Relaxed structures: Ia-3 Pr2O3(100) on Fm-3m NaF(100)

1 cell of Pr2O3(100) on 13 of NaF(100), with [010] along [015]; the film is strained by +3.3% and +3.3% in the plane and −4.7% along its normal. The learned potential PET-MAD placed the film on the substrate, for up to three pairs of terminations. DFT then relaxed up to 6 Å on each side of the interface, with the rest of the substrate held and the rest of the film rigid, and the same atoms of each slab alone.

The strained slab of Ia-3 Pr2O3(100) alone (96 O and 64 Pr atoms), relaxed in r2SCAN+rVV10:
160
Lattice="-9.6432 -6.4288 0 6.4288 -9.6432 0 0 0 38.4" pbc="T T F"
O -0.278 -8.307 7.293
Pr -6.079 -7.681 8.53
Pr 1.535 -8.483 8.564
Pr -1.928 -8.084 8.757
Pr 5.786 -9.716 9.037
O 3.534 -9.503 9.434
O -7.829 -6.68 9.434
O -2.673 -10.129 9.703
O -6.548 -9.409 9.679
O -1.599 -6.048 9.713
O -4.309 -7.463 9.763
O 2.155 -6.732 9.759
O -4.224 -3.465 10.085
O -0.099 -8.63 10.194
O -3.542 -14.403 10.33
O -0.784 -1.801 10.349
Pr -4.544 -9.765 11.049
Pr -3.504 -5.394 10.996
Pr 3.318 -11.39 11.062
Pr 0.199 -6.363 11.13
Pr -1.367 -14.647 11.23
Pr -0.947 -10.582 11.214
Pr 3.905 -7.464 11.174
Pr 1.348 -2.329 11.19
O -4.915 -11.837 12.158
O 1.261 -10.756 12.231
O -5.679 -5.474 12.225
O 0.603 -4.267 12.22
O -1.218 -12.625 12.503
O 4.077 -9.389 12.544
O -8.424 -6.754 12.525
O -2.62 -9.796 12.568
O -1.745 -6.366 12.583
O -6.385 -9.128 12.681
O 2.093 -7.005 12.761
O -3.145 -3.567 12.758
Pr 1.071 -12.912 13.472
Pr 2.646 -4.862 13.547
Pr -3.208 -11.838 13.85
Pr 2.042 -9.18 13.845
Pr -6.337 -7.014 13.883
Pr -1.196 -4.356 13.859
Pr 5.865 -9.691 14.2
Pr -2.171 -8.082 14.168
O -3.218 -13.943 14.985
O 0.051 -8.393 14.982
O -4.396 -7.779 14.985
O -1.125 -2.22 14.989
O -5.254 -11.575 15.165
O 1.459 -11.184 15.174
O -5.8 -4.982 15.172
O 0.911 -4.593 15.166
O -2.473 -10.191 15.503
O 3.8 -9.153 15.514
O -8.142 -7.011 15.519
O -1.867 -5.972 15.503
Pr -1.369 -14.508 16.536
Pr 3.454 -11.294 16.541
Pr -0.333 -10.308 16.528
Pr -4.579 -9.692 16.541
Pr 4.488 -7.093 16.546
Pr 0.239 -6.477 16.54
Pr -4.009 -5.859 16.53
Pr 0.812 -2.643 16.549
O -1.024 -12.364 17.565
O -6.688 -9.186 17.575
O 2.347 -6.985 17.574
O -3.32 -3.796 17.561
O -3.364 -14.397 17.903
O -0.427 -8.361 17.914
O -3.912 -7.801 17.912
O -0.982 -1.773 17.906
O -4.768 -11.607 18.097
O 1.605 -10.729 18.092
O -5.951 -5.437 18.088
O 0.425 -4.559 18.097
Pr 1.041 -12.904 18.876
Pr 2.65 -4.869 18.908
Pr -2.785 -12.342 19.207
Pr 1.655 -8.648 19.219
Pr -5.997 -7.519 19.216
Pr -1.561 -3.825 19.206
Pr 5.865 -9.689 19.512
Pr -2.171 -8.084 19.545
O -2.733 -10.256 20.333
O 3.64 -9.386 20.329
O -7.985 -6.786 20.327
O -1.61 -5.907 20.33
O -0.697 -12.629 20.511
O -6.577 -9.577 20.518
O 2.236 -6.589 20.517
O -3.646 -3.539 20.509
O -3.474 -14.008 20.848
O -0.866 -2.155 20.847
O -0.106 -8.618 20.863
O -4.236 -7.546 20.858
Pr -1.368 -14.513 21.884
Pr 3.457 -11.299 21.886
Pr -0.795 -10.679 21.894
Pr -4.582 -9.687 21.886
Pr 4.027 -7.466 21.874
Pr 0.239 -6.472 21.881
Pr -3.548 -5.486 21.89
Pr 1.274 -2.272 21.873
O -4.928 -11.832 22.905
O 1.348 -10.793 22.92
O -5.689 -5.378 22.919
O 0.584 -4.328 22.91
O -1.757 -6.361 23.247
O -2.589 -9.809 23.25
O 4.124 -9.408 23.257
O -8.463 -6.754 23.259
O -1.182 -12.595 23.442
O -6.431 -9.122 23.436
O 2.085 -7.044 23.433
O -3.16 -3.571 23.442
Pr 2.649 -4.868 24.221
Pr 1.043 -12.905 24.253
Pr -3.168 -11.861 24.55
Pr 2.039 -9.127 24.561
Pr -6.381 -7.041 24.563
Pr -1.178 -4.306 24.552
Pr 5.854 -9.705 24.884
Pr -2.203 -8.082 24.937
O -4.414 -7.8 25.646
O -3.237 -13.997 25.69
O -5.814 -4.993 25.836
O -1.144 -2.217 25.792
O -5.206 -11.6 25.882
O 1.455 -11.18 25.875
O 0.878 -4.629 25.939
O 0.088 -8.376 25.951
O -2.385 -10.258 26.161
O -8.163 -7.07 26.224
O -1.837 -5.882 26.192
O 3.769 -9.165 26.252
Pr -1.32 -14.581 27.316
Pr -0.243 -10.435 27.281
Pr 4.577 -7.101 27.287
Pr 0.218 -6.387 27.272
Pr 0.781 -2.571 27.293
Pr 3.4 -11.236 27.401
Pr -4.422 -9.616 27.382
Pr -4.028 -5.938 27.44
O -6.749 -9.518 28.213
O 2.385 -6.588 28.206
O -3.244 -7.887 28.268
O -1.056 -12.346 28.356
O -3.289 -14.226 28.688
O 1.522 -10.902 28.726
O -5.931 -5.255 28.723
O -3.211 -3.88 28.752
O -1.016 -1.954 28.792
O -4.701 -11.52 29.025
O 0.284 -4.63 29.005
Pr 2.729 -4.838 29.505
Pr 0.828 -12.921 29.789
Pr -2.719 -12.571 30.049
Pr -1.448 -3.644 29.972
O -0.901 -12.765 31.178

The interface (104 F, 104 Na, 96 O and 64 Pr atoms), relaxed in r2SCAN+rVV10:
368
Lattice="-9.6432 -6.4288 0 6.4288 -9.6432 0 0 0 56" pbc="T T F"
Na -1.607 -14.467 7.325
F -3.212 -12.859 7.289
F 0.002 -12.859 7.289
Na -4.821 -11.253 7.325
Na -1.607 -11.253 7.325
Na 1.608 -11.253 7.325
F -6.427 -9.645 7.289
F -3.212 -9.645 7.289
F 0.002 -9.645 7.289
F 3.217 -9.645 7.289
Na -8.035 -8.039 7.325
Na -4.821 -8.039 7.325
Na -1.607 -8.039 7.325
Na 1.608 -8.039 7.325
Na 4.822 -8.039 7.325
F -6.427 -6.431 7.289
F -3.212 -6.431 7.289
F 0.002 -6.431 7.289
F 3.217 -6.431 7.289
Na -4.821 -4.824 7.325
Na -1.607 -4.824 7.325
Na 1.608 -4.824 7.325
F -3.212 -3.216 7.289
F 0.002 -3.216 7.289
Na -1.607 -1.61 7.325
F 0.002 -0.002 7.289
F -1.6 -14.461 9.605
Na -3.209 -12.855 9.599
Na 0.006 -12.855 9.599
F -4.814 -11.247 9.605
F -1.6 -11.247 9.605
F 1.615 -11.247 9.605
Na -6.423 -9.64 9.599
Na -3.209 -9.64 9.599
Na 0.006 -9.64 9.599
Na 3.22 -9.64 9.599
F -8.028 -8.032 9.605
F -4.814 -8.032 9.605
F -1.6 -8.032 9.605
F 1.615 -8.032 9.605
F 4.829 -8.032 9.605
Na -9.637 -6.426 9.599
Na -6.423 -6.426 9.599
Na -3.209 -6.426 9.599
Na 0.006 -6.426 9.599
Na 3.22 -6.426 9.599
F -4.814 -4.818 9.605
F -1.6 -4.818 9.605
F 1.615 -4.818 9.605
Na -3.209 -3.211 9.599
Na 0.006 -3.212 9.599
F -1.6 -1.603 9.605
Na -1.607 -14.465 11.893
F -3.214 -12.857 11.893
F 0 -12.857 11.893
Na -4.822 -11.25 11.893
Na -1.607 -11.25 11.893
Na 1.607 -11.25 11.893
F -6.429 -9.643 11.893
F -3.214 -9.643 11.893
F 0 -9.643 11.893
F 3.214 -9.643 11.893
Na -8.036 -8.036 11.893
Na -4.822 -8.036 11.893
Na -1.607 -8.036 11.893
Na 1.607 -8.036 11.893
Na 4.822 -8.036 11.893
F -6.429 -6.429 11.893
F -3.214 -6.429 11.893
F 0 -6.429 11.893
F 3.214 -6.429 11.893
Na -4.822 -4.822 11.893
Na -1.607 -4.822 11.893
Na 1.607 -4.822 11.893
F -3.214 -3.214 11.893
F 0 -3.214 11.893
Na -1.607 -1.607 11.893
F 0 0 11.893
F -1.607 -14.465 14.166
Na -3.214 -12.857 14.166
Na 0 -12.857 14.166
F -4.822 -11.25 14.166
F -1.607 -11.25 14.166
F 1.607 -11.25 14.166
Na -6.429 -9.643 14.166
Na -3.214 -9.643 14.166
Na 0 -9.643 14.166
Na 3.214 -9.643 14.166
F -8.036 -8.036 14.166
F -4.822 -8.036 14.166
F -1.607 -8.036 14.166
F 1.607 -8.036 14.166
F 4.822 -8.036 14.166
Na -6.429 -6.429 14.166
Na -3.214 -6.429 14.166
Na 0 -6.429 14.166
Na 3.214 -6.429 14.166
F -4.822 -4.822 14.166
F -1.607 -4.822 14.166
F 1.607 -4.822 14.166
Na -3.214 -3.214 14.166
Na 0 -3.214 14.166
F -1.607 -1.607 14.166
Na 0 0 14.166
Na -1.607 -14.465 16.439
F -3.214 -12.857 16.439
F 0 -12.857 16.439
Na -4.822 -11.25 16.439
Na -1.607 -11.25 16.439
Na 1.607 -11.25 16.439
F -6.429 -9.643 16.439
F -3.214 -9.643 16.439
F 0 -9.643 16.439
F 3.214 -9.643 16.439
Na -8.036 -8.036 16.439
Na -4.822 -8.036 16.439
Na -1.607 -8.036 16.439
Na 1.607 -8.036 16.439
Na 4.822 -8.036 16.439
F -6.429 -6.429 16.439
F -3.214 -6.429 16.439
F 0 -6.429 16.439
F 3.214 -6.429 16.439
Na -4.822 -4.822 16.439
Na -1.607 -4.822 16.439
Na 1.607 -4.822 16.439
F -3.214 -3.214 16.439
F 0 -3.214 16.439
Na -1.607 -1.607 16.439
F 0 0 16.439
Na -3.184 -12.863 18.74
Na 0.006 -12.86 18.692
F -4.823 -11.266 18.728
F -1.609 -11.249 18.713
F 1.623 -11.226 18.688
Na -3.208 -9.645 18.724
Na -0.003 -9.634 18.71
Na 3.228 -9.629 18.732
F -4.821 -8.065 18.745
F -1.608 -8.036 18.721
F 1.614 -8.021 18.744
F 4.838 -8.021 18.744
Na -6.418 -6.442 18.744
Na -3.217 -6.436 18.721
Na 3.209 -6.428 18.734
F -4.806 -4.819 18.676
F -1.598 -4.815 18.744
Na -3.193 -3.199 18.713
F -1.582 -1.575 18.748
F -1.601 -14.473 18.753
Na -6.438 -9.643 18.754
F -8.039 -8.044 18.767
Na -9.614 -6.421 18.767
Na -0.015 -6.425 18.751
F 1.604 -4.826 18.764
Na -0.003 -3.206 18.768
F 0.018 -12.838 20.903
Na 1.599 -11.24 20.932
Na -4.832 -4.799 20.91
Na -4.824 -11.265 20.962
Na -1.524 -11.288 21.005
F -3.208 -9.718 21.011
F -0.02 -9.6 20.965
F 3.28 -9.569 21.04
Na -1.62 -8.039 21.023
Na 1.579 -8.016 21.038
Na 4.87 -8.016 21.004
F -6.379 -6.483 21.004
F -3.213 -6.466 20.968
F -3.148 -3.139 20.956
Na -1.469 -14.482 21.131
F -3.219 -12.847 21.089
F -6.421 -9.72 21.089
Na -4.837 -8.082 21.097
Na -7.997 -8.018 21.117
F -0.035 -6.42 21.076
F 3.254 -6.433 21.087
Na -1.626 -4.797 21.075
Na 1.554 -4.822 21.066
F -0.012 -3.175 21.114
Na -1.567 -1.557 21.059
F -3.2 -16.018 21.152
F -4.801 -4.702 23.005
F 1.596 -11.048 23.062
Na -3.099 -9.866 23.206
Na -3.253 -6.388 23.18
Na -3.306 -3.095 23.224
Na -3.02 -12.91 23.304
F -1.502 -11.304 23.324
Na 0.001 -9.61 23.252
Na 3.166 -9.545 23.285
F 1.573 -7.983 23.334
Na 3.125 -6.426 23.326
F 1.56 -4.858 23.332
F -1.48 -14.44 23.419
Na -6.563 -9.723 23.429
F -1.67 -8.109 23.363
F -7.987 -8.046 23.363
F -1.661 -4.755 23.408
F -4.769 -8.557 23.451
Na -9.439 -6.385 23.506
Na -0.093 -6.403 23.491
Na 0.001 -3.196 23.482
Na 0.258 -12.785 23.683
F -1.527 -1.38 23.69
Na -6.181 -6.321 23.769
F -4.759 -11.526 23.95
F 4.869 -7.899 23.872
O -4.271 -6.453 25.081
O -3.676 -2.732 25.347
Pr -4.172 -8.447 26.008
Pr 4.22 -10.919 26.167
Pr -3.276 -4.807 26.216
Pr -4.704 -12.919 26.25
O -3.937 -10.723 26.976
O 4.121 -8.727 26.958
O -1.001 -5.234 27.084
O -0.151 -1.429 27.125
O -6.039 -8.425 27.177
O -5.328 -4.534 27.317
O -3.009 -13.458 27.621
O 3.246 -5.984 27.625
O -3.414 -7.078 27.753
O -2.661 -2.745 27.986
Pr -3.31 -15.628 28.542
Pr -5.594 -6.475 28.53
Pr -0.489 -3.364 28.462
Pr -5.984 -10.286 28.574
Pr -1.297 -6.919 28.624
Pr 1.595 -12.483 28.715
Pr -2.443 -11.416 28.651
Pr 2.749 -8.006 28.713
O 2.198 -10.181 29.632
O -1.89 -9.221 29.608
O -7.658 -5.986 29.675
O 1.554 -3.851 29.689
O -0.414 -11.906 30.004
O -4.239 -11.238 30.002
O 4.599 -8.23 29.995
O 0.704 -7.514 29.961
O -1.298 -5.154 30.039
O -4.802 -4.682 30.089
O -5.655 -8.438 30.198
O -0.427 -1.382 30.171
Pr 0.151 -9.71 30.892
Pr -7.875 -8.132 30.998
Pr -0.477 -14.06 31.314
Pr 3.989 -10.285 31.284
Pr -3.646 -9.182 31.298
Pr 0.799 -5.407 31.31
Pr -3.045 -4.911 31.627
Pr -4.655 -12.945 31.659
O -2.429 -13.266 32.444
O -3.622 -7.082 32.444
O 2.768 -6.2 32.448
O -2.478 -2.74 32.441
O 1.916 -10.01 32.633
O -1.58 -9.453 32.631
O -7.455 -6.413 32.624
O 1.36 -3.408 32.625
O -4.354 -10.834 32.978
O 4.691 -8.63 32.973
O -0.981 -5.442 32.962
O -5.108 -4.379 32.962
Pr -2.786 -15.216 34.005
Pr 2.035 -12.001 33.987
Pr -2.24 -11.341 33.995
Pr -6.522 -10.678 34.008
Pr 2.582 -8.127 34
Pr -1.7 -7.463 33.989
Pr -5.458 -6.514 34
Pr -0.637 -3.303 33.999
O -0.128 -11.848 35.024
O -5.802 -8.655 35.034
O 0.468 -7.62 35.02
O -0.296 -1.162 35.033
O -2.905 -13.226 35.362
O -3.456 -6.625 35.371
O 3.236 -6.24 35.365
O -2.632 -3.193 35.373
O -2.058 -9.417 35.547
O 2.392 -10.05 35.551
O -7.298 -5.952 35.556
O 1.205 -3.869 35.556
Pr 0.167 -9.734 36.335
Pr -7.869 -8.125 36.367
Pr -0.785 -13.482 36.666
Pr 4.332 -10.805 36.678
Pr -3.998 -8.659 36.675
Pr 1.119 -5.985 36.665
Pr -4.653 -12.947 36.971
Pr -3.048 -4.909 37.004
O -4.086 -10.776 37.786
O 4.414 -8.689 37.788
O -0.822 -5.23 37.789
O -5.269 -4.593 37.792
O -0.248 -11.444 37.97
O -6.12 -8.402 37.977
O 0.58 -8.02 37.968
O 0.027 -1.417 37.975
O -2.589 -13.478 38.307
O -3.345 -7.023 38.317
O 2.928 -5.986 38.306
O -2.747 -2.798 38.322
Pr -3.308 -15.499 39.333
Pr -2.244 -11.339 39.343
Pr -6.001 -10.394 39.332
Pr 2.578 -8.121 39.345
Pr -1.179 -7.18 39.349
Pr -5.454 -6.519 39.345
Pr -0.633 -3.305 39.34
Pr 1.514 -12.285 39.353
O 2.234 -10.263 40.379
O -1.903 -9.197 40.378
O -7.568 -6.013 40.364
O 1.479 -3.812 40.369
O -4.24 -11.229 40.718
O 4.58 -8.233 40.716
O -1.298 -5.19 40.706
O -4.801 -4.633 40.709
O -0.402 -11.905 40.901
O -5.644 -8.443 40.896
O 0.738 -7.559 40.901
O -0.451 -1.381 40.892
Pr 0.167 -9.732 41.712
Pr -7.869 -8.127 41.68
Pr -0.489 -14.021 42.009
Pr 4.038 -10.266 42.02
Pr -3.704 -9.198 42.022
Pr 0.822 -5.446 42.011
Pr -4.654 -12.946 42.346
Pr -3.047 -4.908 42.432
O -2.444 -13.274 43.174
O 2.785 -6.189 43.171
O 1.909 -10.008 43.291
O -1.573 -9.451 43.292
O -7.429 -6.409 43.347
O -3.604 -7.09 43.399
O 1.335 -3.413 43.352
O -2.484 -2.732 43.403
O -4.397 -10.8 43.667
O 4.733 -8.666 43.667
O -0.978 -5.399 43.694
O -5.111 -4.421 43.693
Pr 1.88 -11.802 44.749
Pr -1.548 -7.66 44.747
Pr -5.591 -6.554 44.69
Pr -0.499 -3.269 44.698
Pr -2.809 -15.082 44.814
Pr -6.499 -10.814 44.813
Pr -2.309 -11.282 44.882
Pr 2.641 -8.185 44.877
O -0.182 -11.947 45.722
O -6.143 -8.611 45.689
O 0.513 -7.515 45.722
O 0.063 -1.214 45.697
O -2.748 -13.218 46.19
O 2.205 -10.09 46.162
O -1.875 -9.377 46.164
O 3.086 -6.255 46.189
O -7.149 -5.961 46.422
O 1.073 -3.861 46.423
Pr -7.858 -8.127 47.007
Pr -0.894 -13.316 47.503
Pr 0.164 -9.735 47.476
Pr 1.238 -6.159 47.499
O -0.347 -11.644 48.626
O 0.691 -7.833 48.626

The strained slab of Ia-3 Pr2O3(100) alone (96 O and 64 Pr atoms), relaxed in r2SCAN+rVV10:
160
Lattice="-9.6432 -6.4288 0 6.4288 -9.6432 0 0 0 38.4" pbc="T T F"
O -3.406 -6.796 7.329
O -2.587 -3.009 7.329
Pr -2.997 -4.902 8.473
Pr -4.018 -8.461 8.556
Pr -1.975 -1.344 8.557
Pr -4.603 -12.938 8.946
O -3.807 -10.748 9.447
O 4.244 -8.699 9.447
O -5.955 -8.38 9.708
O -0.931 -5.242 9.7
O -5.063 -4.562 9.699
O -0.038 -1.425 9.709
O -2.946 -13.451 10.3
O -3.358 -7.149 10.316
O 3.381 -5.997 10.298
O -2.635 -2.655 10.317
Pr -5.515 -6.45 11.003
Pr -0.478 -3.355 11.004
Pr -3.261 -15.656 11.119
Pr -5.947 -10.22 11.118
Pr 1.691 -12.533 11.19
Pr -2.363 -11.37 11.225
Pr 2.797 -8.077 11.223
Pr -1.256 -6.915 11.19
O 2.258 -10.229 12.179
O -1.824 -9.217 12.18
O -7.585 -5.984 12.207
O 1.591 -3.822 12.208
O -0.339 -11.919 12.496
O -4.182 -11.201 12.544
O 4.616 -8.246 12.543
O 0.774 -7.528 12.495
O -1.253 -5.127 12.598
O -4.739 -4.678 12.597
O -5.604 -8.42 12.734
O -0.391 -1.385 12.735
Pr 0.217 -9.723 13.429
Pr -7.819 -8.117 13.535
Pr -0.423 -14.054 13.836
Pr 4.033 -10.277 13.842
Pr -3.6 -9.17 13.844
Pr 0.859 -5.395 13.838
Pr -4.606 -12.937 14.198
Pr -2.996 -4.903 14.165
O -2.38 -13.258 14.983
O -3.573 -7.074 14.983
O 2.817 -6.192 14.986
O -2.429 -2.732 14.98
O 1.965 -10.002 15.171
O -1.531 -9.445 15.17
O -7.406 -6.405 15.163
O 1.409 -3.4 15.164
O -4.305 -10.826 15.517
O 4.74 -8.623 15.512
O -0.932 -5.434 15.501
O -5.059 -4.371 15.501
Pr -2.737 -15.208 16.544
Pr 2.085 -11.993 16.526
Pr -2.191 -11.333 16.534
Pr -6.473 -10.67 16.547
Pr 2.631 -8.118 16.539
Pr -1.651 -7.455 16.528
Pr -5.409 -6.506 16.539
Pr -0.588 -3.295 16.538
O -0.079 -11.84 17.563
O -5.753 -8.647 17.573
O 0.517 -7.612 17.559
O -0.247 -1.154 17.572
O -2.856 -13.218 17.901
O -3.407 -6.617 17.91
O 3.285 -6.232 17.904
O -2.583 -3.186 17.912
O 2.441 -10.042 18.09
O -2.009 -9.409 18.086
O -7.249 -5.944 18.095
O 1.254 -3.861 18.095
Pr 0.216 -9.726 18.874
Pr -7.82 -8.117 18.906
Pr -0.736 -13.474 19.205
Pr 4.381 -10.797 19.217
Pr -3.949 -8.651 19.214
Pr 1.168 -5.977 19.204
Pr -4.604 -12.938 19.51
Pr -2.998 -4.901 19.543
O -4.037 -10.768 20.325
O 4.463 -8.681 20.327
O -0.773 -5.222 20.328
O -5.219 -4.585 20.331
O -0.198 -11.436 20.509
O -6.071 -8.395 20.516
O 0.63 -8.012 20.507
O 0.076 -1.409 20.514
O -2.539 -13.47 20.846
O 2.977 -5.978 20.845
O -3.296 -7.015 20.856
O -2.698 -2.79 20.861
Pr -3.258 -15.491 21.872
Pr 1.564 -12.277 21.892
Pr -2.195 -11.331 21.882
Pr -5.952 -10.386 21.871
Pr 2.627 -8.113 21.884
Pr -1.13 -7.172 21.888
Pr -5.405 -6.511 21.884
Pr -0.584 -3.297 21.878
O 2.283 -10.255 22.917
O -1.854 -9.19 22.917
O -7.519 -6.005 22.903
O 1.528 -3.804 22.908
O -1.249 -5.182 23.245
O -4.751 -4.625 23.248
O -4.191 -11.221 23.256
O 4.629 -8.225 23.255
O -0.353 -11.897 23.44
O -5.595 -8.435 23.435
O 0.787 -7.551 23.44
O -0.402 -1.373 23.431
Pr -7.82 -8.118 24.219
Pr 0.216 -9.724 24.25
Pr -0.44 -14.013 24.548
Pr 0.871 -5.438 24.549
Pr 4.087 -10.258 24.559
Pr -3.655 -9.19 24.561
Pr -4.604 -12.938 24.885
Pr -2.998 -4.9 24.971
O -2.395 -13.266 25.713
O 2.834 -6.181 25.71
O 1.958 -10 25.83
O -1.524 -9.443 25.831
O -3.555 -7.082 25.938
O -7.38 -6.401 25.886
O 1.384 -3.405 25.89
O -2.434 -2.724 25.942
O -4.348 -10.792 26.206
O 4.782 -8.659 26.206
O -0.928 -5.391 26.233
O -5.062 -4.413 26.231
Pr -5.542 -6.546 27.229
Pr -0.45 -3.261 27.237
Pr 1.929 -11.794 27.288
Pr -1.499 -7.652 27.286
Pr -2.76 -15.073 27.353
Pr -2.26 -11.274 27.421
Pr -6.449 -10.806 27.352
Pr 2.69 -8.177 27.415
O -6.094 -8.604 28.228
O 0.113 -1.206 28.236
O -0.133 -11.94 28.261
O 0.562 -7.507 28.261
O -2.699 -13.21 28.729
O 2.254 -10.082 28.701
O -1.826 -9.368 28.703
O 3.135 -6.247 28.728
O -7.1 -5.953 28.961
O 1.122 -3.853 28.962
Pr -7.809 -8.119 29.546
Pr -0.845 -13.308 30.042
Pr 0.213 -9.727 30.015
Pr 1.287 -6.151 30.038
O -0.297 -11.636 31.165
O 0.74 -7.825 31.165
